Relaxed structures from a DFT study of HN(CH3)2 adsorbed on Mo(111)

They can include metastable forms and reference structures, such as a clean host or a free molecule. Learned potentials proposed many of the starting structures, and made any amorphous part.

A slab (C2H7Mo84N), relaxed in rev-vdW-DF2 with the first 42 atoms held:
94
Lattice="11.7814 0 0 -5.8907 10.203 0 0 0 27.5" pbc="T T F"
Mo 9.257 0.486 6
Mo 1.683 1.943 6
Mo 5.891 3.401 6
Mo -1.683 4.859 6
Mo 2.525 6.316 6
Mo 6.732 7.774 6
Mo -0.841 9.231 6
Mo 6.732 0.972 6.909
Mo -0.841 2.429 6.909
Mo 3.366 3.887 6.909
Mo 7.574 5.344 6.909
Mo 0 6.802 6.909
Mo 4.208 8.26 6.909
Mo -3.366 9.717 6.909
Mo 0 0 7.818
Mo 4.208 1.458 7.818
Mo 8.415 2.915 7.818
Mo 0.842 4.373 7.818
Mo 5.049 5.83 7.818
Mo -2.525 7.288 7.818
Mo 1.683 8.745 7.818
Mo 9.257 0.486 8.727
Mo 1.683 1.943 8.727
Mo 5.891 3.401 8.727
Mo -1.683 4.859 8.727
Mo 2.525 6.316 8.727
Mo 6.732 7.774 8.727
Mo -0.841 9.231 8.727
Mo 6.732 0.972 9.636
Mo -0.841 2.429 9.636
Mo 3.366 3.887 9.636
Mo 7.574 5.344 9.636
Mo 0 6.802 9.636
Mo 4.208 8.26 9.636
Mo -3.366 9.717 9.636
Mo 0 0 10.545
Mo 4.208 1.458 10.545
Mo 8.415 2.915 10.545
Mo 0.842 4.373 10.545
Mo 5.049 5.83 10.545
Mo -2.525 7.288 10.545
Mo 1.683 8.745 10.545
Mo 9.258 0.487 11.467
Mo 1.687 1.938 11.463
Mo 5.89 3.401 11.467
Mo -1.69 4.861 11.461
Mo 2.53 6.322 11.461
Mo 6.733 7.775 11.466
Mo -0.842 9.232 11.467
Mo 6.73 0.966 12.404
Mo -0.84 2.429 12.4
Mo 3.36 3.883 12.399
Mo 7.572 5.342 12.402
Mo -0.001 6.796 12.394
Mo 4.206 8.256 12.403
Mo -3.368 9.713 12.405
Mo 0.836 4.376 13.224
Mo 11.774 0.003 13.289
Mo 4.201 1.46 13.288
Mo 8.414 2.915 13.287
Mo 5.043 5.828 13.287
Mo -2.525 7.287 13.29
Mo 1.673 8.741 13.288
Mo 9.247 0.481 14.303
Mo 1.67 1.955 14.297
Mo 5.886 3.4 14.304
Mo -1.671 4.857 14.293
Mo 2.505 6.302 14.291
Mo 6.726 7.774 14.304
Mo -0.854 9.233 14.309
Mo 6.727 0.968 15.023
Mo -0.834 2.445 15.027
Mo 3.337 3.891 15.025
Mo 7.578 5.342 15.021
Mo 0.003 6.774 15.03
Mo 4.194 8.248 15.021
Mo -3.378 9.725 15.028
Mo 4.2 1.462 15.735
Mo 8.409 2.907 15.732
Mo 5.043 5.822 15.732
Mo -2.533 7.286 15.738
Mo 1.67 8.739 15.737
Mo 5.872 10.2 15.735
Mo 0.824 4.397 15.815
H 1.279 2.898 17.976
N 0.961 3.874 18.051
H -1.036 3.22 18.258
H 2.959 4.523 18.279
H -0.75 4.919 18.714
H 1.722 5.724 18.733
C -0.337 3.902 18.761
C 1.988 4.658 18.774
H -0.215 3.606 19.817
H 2.056 4.34 19.829

A slab (C2H7Mo84N), relaxed in rev-vdW-DF2 with the first 42 atoms held:
94
Lattice="11.7814 0 0 -5.8907 10.203 0 0 0 27.5" pbc="T T F"
Mo 9.257 0.486 6
Mo 1.683 1.943 6
Mo 5.891 3.401 6
Mo -1.683 4.859 6
Mo 2.525 6.316 6
Mo 6.732 7.774 6
Mo -0.841 9.231 6
Mo 6.732 0.972 6.909
Mo -0.841 2.429 6.909
Mo 3.366 3.887 6.909
Mo 7.574 5.344 6.909
Mo 0 6.802 6.909
Mo 4.208 8.26 6.909
Mo -3.366 9.717 6.909
Mo 0 0 7.818
Mo 4.208 1.458 7.818
Mo 8.415 2.915 7.818
Mo 0.842 4.373 7.818
Mo 5.049 5.83 7.818
Mo -2.525 7.288 7.818
Mo 1.683 8.745 7.818
Mo 9.257 0.486 8.727
Mo 1.683 1.943 8.727
Mo 5.891 3.401 8.727
Mo -1.683 4.859 8.727
Mo 2.525 6.316 8.727
Mo 6.732 7.774 8.727
Mo -0.841 9.231 8.727
Mo 6.732 0.972 9.636
Mo -0.841 2.429 9.636
Mo 3.366 3.887 9.636
Mo 7.574 5.344 9.636
Mo 0 6.802 9.636
Mo 4.208 8.26 9.636
Mo -3.366 9.717 9.636
Mo 0 0 10.545
Mo 4.208 1.458 10.545
Mo 8.415 2.915 10.545
Mo 0.842 4.373 10.545
Mo 5.049 5.83 10.545
Mo -2.525 7.288 10.545
Mo 1.683 8.745 10.545
Mo 9.257 0.487 11.467
Mo 1.684 1.945 11.467
Mo 5.894 3.395 11.461
Mo -1.683 4.86 11.467
Mo 2.519 6.317 11.461
Mo 6.738 7.779 11.461
Mo -0.841 9.231 11.466
Mo 6.731 0.967 12.403
Mo -0.843 2.424 12.403
Mo 3.368 3.885 12.4
Mo 7.571 5.34 12.394
Mo -0.001 6.798 12.404
Mo 4.208 8.25 12.4
Mo -3.366 9.712 12.403
Mo 5.049 5.828 13.228
Mo 4.202 1.46 13.287
Mo 8.41 2.919 13.288
Mo 0.841 4.371 13.288
Mo -2.529 7.283 13.29
Mo 1.682 8.743 13.289
Mo 5.883 10.199 13.286
Mo 9.247 0.486 14.304
Mo 1.674 1.938 14.303
Mo 5.881 3.418 14.296
Mo -1.683 4.858 14.309
Mo 2.532 6.312 14.294
Mo 6.718 7.754 14.292
Mo -0.847 9.227 14.304
Mo 6.721 0.979 15.021
Mo -0.849 2.425 15.023
Mo 3.375 3.899 15.027
Mo 7.545 5.346 15.031
Mo 0.007 6.798 15.029
Mo 4.211 8.235 15.024
Mo -3.378 9.706 15.02
Mo 4.192 1.452 15.732
Mo 8.408 2.915 15.736
Mo 0.837 4.362 15.735
Mo -2.532 7.282 15.738
Mo 1.678 8.748 15.734
Mo 5.875 10.196 15.732
Mo 5.07 5.821 15.815
H 3.441 6.096 17.912
N 4.449 5.919 18.029
H 4.069 3.853 18.246
H 4.795 7.99 18.253
H 5.697 4.375 18.751
C 4.632 4.645 18.758
H 6.148 6.944 18.756
C 5.055 7.052 18.763
H 4.287 4.736 19.803
H 4.698 7.081 19.808

A slab (C2H7Mo84N), relaxed in rev-vdW-DF2 with the first 42 atoms held:
94
Lattice="11.7814 0 0 -5.8907 10.203 0 0 0 27.5" pbc="T T F"
Mo 9.257 0.486 6
Mo 1.683 1.943 6
Mo 5.891 3.401 6
Mo -1.683 4.859 6
Mo 2.525 6.316 6
Mo 6.732 7.774 6
Mo -0.841 9.231 6
Mo 6.732 0.972 6.909
Mo -0.841 2.429 6.909
Mo 3.366 3.887 6.909
Mo 7.574 5.344 6.909
Mo 0 6.802 6.909
Mo 4.208 8.26 6.909
Mo -3.366 9.717 6.909
Mo 0 0 7.818
Mo 4.208 1.458 7.818
Mo 8.415 2.915 7.818
Mo 0.842 4.373 7.818
Mo 5.049 5.83 7.818
Mo -2.525 7.288 7.818
Mo 1.683 8.745 7.818
Mo 9.257 0.486 8.727
Mo 1.683 1.943 8.727
Mo 5.891 3.401 8.727
Mo -1.683 4.859 8.727
Mo 2.525 6.316 8.727
Mo 6.732 7.774 8.727
Mo -0.841 9.231 8.727
Mo 6.732 0.972 9.636
Mo -0.841 2.429 9.636
Mo 3.366 3.887 9.636
Mo 7.574 5.344 9.636
Mo 0 6.802 9.636
Mo 4.208 8.26 9.636
Mo -3.366 9.717 9.636
Mo 0 0 10.545
Mo 4.208 1.458 10.545
Mo 8.415 2.915 10.545
Mo 0.842 4.373 10.545
Mo 5.049 5.83 10.545
Mo -2.525 7.288 10.545
Mo 1.683 8.745 10.545
Mo 9.26 0.479 11.462
Mo 1.683 1.944 11.466
Mo 5.883 3.402 11.46
Mo -1.679 4.864 11.462
Mo 2.524 6.316 11.467
Mo 6.733 7.774 11.468
Mo -0.84 9.232 11.467
Mo 6.732 0.968 12.394
Mo -0.849 2.425 12.399
Mo 3.364 3.882 12.402
Mo 7.573 5.335 12.399
Mo -0.002 6.797 12.405
Mo 4.204 8.254 12.404
Mo -3.368 9.712 12.404
Mo 8.407 2.91 13.225
Mo 11.774 0.002 13.286
Mo 4.207 1.454 13.289
Mo 0.834 4.369 13.289
Mo 5.047 5.828 13.287
Mo -2.533 7.284 13.288
Mo 1.674 8.747 13.29
Mo 9.238 0.5 14.295
Mo 1.68 1.942 14.302
Mo 5.901 3.393 14.293
Mo -1.699 4.844 14.293
Mo 2.515 6.314 14.304
Mo 6.722 7.773 14.306
Mo -0.852 9.223 14.308
Mo 6.741 0.987 15.032
Mo -0.87 2.429 15.025
Mo 3.371 3.883 15.021
Mo 7.574 5.317 15.024
Mo -0.013 6.789 15.028
Mo 4.196 8.265 15.021
Mo -3.372 9.716 15.024
Mo 11.774 0.004 15.731
Mo 4.201 1.451 15.738
Mo 0.833 4.359 15.735
Mo 5.042 5.83 15.733
Mo -2.542 7.28 15.734
Mo 1.671 8.741 15.738
Mo 8.381 2.888 15.816
N 8.785 3.288 18.045
H -2.234 3.975 17.952
H 10.186 1.721 18.253
H 7.391 4.859 18.268
H 6.788 3.247 18.733
H 8.524 1.318 18.757
C 9.293 2.102 18.768
C 7.658 3.918 18.768
H 9.542 2.354 19.814
H 7.925 4.113 19.821

A slab (C2H7Mo84N), relaxed in rev-vdW-DF2 with the first 42 atoms held:
94
Lattice="11.7814 0 0 -5.8907 10.203 0 0 0 27.5" pbc="T T F"
Mo 9.257 0.486 6
Mo 1.683 1.943 6
Mo 5.891 3.401 6
Mo -1.683 4.859 6
Mo 2.525 6.316 6
Mo 6.732 7.774 6
Mo -0.841 9.231 6
Mo 6.732 0.972 6.909
Mo -0.841 2.429 6.909
Mo 3.366 3.887 6.909
Mo 7.574 5.344 6.909
Mo 0 6.802 6.909
Mo 4.208 8.26 6.909
Mo -3.366 9.717 6.909
Mo 0 0 7.818
Mo 4.208 1.458 7.818
Mo 8.415 2.915 7.818
Mo 0.842 4.373 7.818
Mo 5.049 5.83 7.818
Mo -2.525 7.288 7.818
Mo 1.683 8.745 7.818
Mo 9.257 0.486 8.727
Mo 1.683 1.943 8.727
Mo 5.891 3.401 8.727
Mo -1.683 4.859 8.727
Mo 2.525 6.316 8.727
Mo 6.732 7.774 8.727
Mo -0.841 9.231 8.727
Mo 6.732 0.972 9.636
Mo -0.841 2.429 9.636
Mo 3.366 3.887 9.636
Mo 7.574 5.344 9.636
Mo 0 6.802 9.636
Mo 4.208 8.26 9.636
Mo -3.366 9.717 9.636
Mo 0 0 10.545
Mo 4.208 1.458 10.545
Mo 8.415 2.915 10.545
Mo 0.842 4.373 10.545
Mo 5.049 5.83 10.545
Mo -2.525 7.288 10.545
Mo 1.683 8.745 10.545
Mo 9.258 0.487 11.467
Mo 1.686 1.937 11.462
Mo 5.891 3.402 11.466
Mo -1.69 4.86 11.461
Mo 2.529 6.321 11.462
Mo 6.732 7.774 11.466
Mo -0.841 9.232 11.468
Mo 6.731 0.967 12.404
Mo -0.842 2.425 12.394
Mo 3.359 3.882 12.399
Mo 7.572 5.339 12.402
Mo 0 6.793 12.4
Mo 4.206 8.255 12.405
Mo -3.37 9.711 12.403
Mo 0.833 4.368 13.228
Mo 11.772 0.002 13.29
Mo 4.201 1.46 13.285
Mo 8.415 2.912 13.289
Mo 5.042 5.827 13.289
Mo -2.527 7.285 13.287
Mo 1.675 8.742 13.288
Mo 9.246 0.478 14.308
Mo 1.664 1.957 14.296
Mo 5.888 3.4 14.302
Mo -1.672 4.85 14.294
Mo 2.509 6.303 14.293
Mo 6.722 7.771 14.304
Mo -0.852 9.232 14.306
Mo 6.726 0.971 15.024
Mo -0.833 2.444 15.033
Mo 3.339 3.887 15.024
Mo 7.579 5.341 15.021
Mo -0.001 6.777 15.023
Mo 4.195 8.247 15.029
Mo -3.377 9.722 15.021
Mo 4.199 1.461 15.731
Mo 8.409 2.909 15.738
Mo 5.042 5.818 15.734
Mo -2.531 7.288 15.732
Mo 1.664 8.739 15.734
Mo 5.879 10.199 15.739
Mo 0.811 4.342 15.816
H 1.898 5.598 17.897
N 1.223 4.83 18.026
H 2.812 3.458 18.249
H -0.341 6.233 18.244
H 1.219 2.854 18.774
C 1.882 3.731 18.765
H -0.739 4.575 18.768
C 0.046 5.344 18.761
H 2.103 4.031 19.804
H 0.312 5.601 19.801

A slab (C2H7Mo84N), relaxed in rev-vdW-DF2 with the first 42 atoms held:
94
Lattice="11.7814 0 0 -5.8907 10.203 0 0 0 27.5" pbc="T T F"
Mo 9.257 0.486 6
Mo 1.683 1.943 6
Mo 5.891 3.401 6
Mo -1.683 4.859 6
Mo 2.525 6.316 6
Mo 6.732 7.774 6
Mo -0.841 9.231 6
Mo 6.732 0.972 6.909
Mo -0.841 2.429 6.909
Mo 3.366 3.887 6.909
Mo 7.574 5.344 6.909
Mo 0 6.802 6.909
Mo 4.208 8.26 6.909
Mo -3.366 9.717 6.909
Mo 0 0 7.818
Mo 4.208 1.458 7.818
Mo 8.415 2.915 7.818
Mo 0.842 4.373 7.818
Mo 5.049 5.83 7.818
Mo -2.525 7.288 7.818
Mo 1.683 8.745 7.818
Mo 9.257 0.486 8.727
Mo 1.683 1.943 8.727
Mo 5.891 3.401 8.727
Mo -1.683 4.859 8.727
Mo 2.525 6.316 8.727
Mo 6.732 7.774 8.727
Mo -0.841 9.231 8.727
Mo 6.732 0.972 9.636
Mo -0.841 2.429 9.636
Mo 3.366 3.887 9.636
Mo 7.574 5.344 9.636
Mo 0 6.802 9.636
Mo 4.208 8.26 9.636
Mo -3.366 9.717 9.636
Mo 0 0 10.545
Mo 4.208 1.458 10.545
Mo 8.415 2.915 10.545
Mo 0.842 4.373 10.545
Mo 5.049 5.83 10.545
Mo -2.525 7.288 10.545
Mo 1.683 8.745 10.545
Mo 9.251 0.487 11.462
Mo 1.689 1.949 11.461
Mo 5.891 3.401 11.466
Mo -1.683 4.859 11.467
Mo 2.525 6.318 11.467
Mo 6.736 7.768 11.461
Mo -0.841 9.233 11.467
Mo 6.731 0.967 12.404
Mo -0.841 2.42 12.399
Mo 3.366 3.882 12.403
Mo 7.572 5.339 12.403
Mo -0.001 6.797 12.403
Mo 4.21 8.258 12.4
Mo -3.369 9.713 12.394
Mo 5.89 10.201 13.228
Mo 4.203 1.453 13.29
Mo 8.415 2.913 13.289
Mo 0.834 4.368 13.286
Mo 5.043 5.832 13.287
Mo -2.53 7.292 13.288
Mo 1.682 8.744 13.288
Mo 9.264 0.481 14.294
Mo 1.669 1.924 14.292
Mo 5.886 3.397 14.304
Mo -1.692 4.858 14.304
Mo 2.515 6.311 14.303
Mo 6.722 7.79 14.296
Mo -0.842 9.231 14.309
Mo 6.739 0.968 15.029
Mo -0.838 2.404 15.024
Mo 3.354 3.876 15.02
Mo 7.563 5.352 15.021
Mo -0.008 6.797 15.023
Mo 4.216 8.271 15.026
Mo -3.395 9.719 15.031
Mo 4.2 1.452 15.738
Mo 8.41 2.917 15.735
Mo 0.826 4.364 15.732
Mo 5.034 5.824 15.732
Mo -2.532 7.288 15.736
Mo 1.679 8.734 15.735
Mo -5.869 10.195 15.815
H 10.176 0.215 17.92
N 11.186 0.048 18.031
H 4.935 8.18 18.23
H -0.267 2.12 18.274
H 6.562 8.711 18.731
C 5.494 8.971 18.747
H 1.096 1.081 18.764
C 0.002 1.18 18.774
H -0.352 1.196 19.82
H 5.154 9.048 19.795
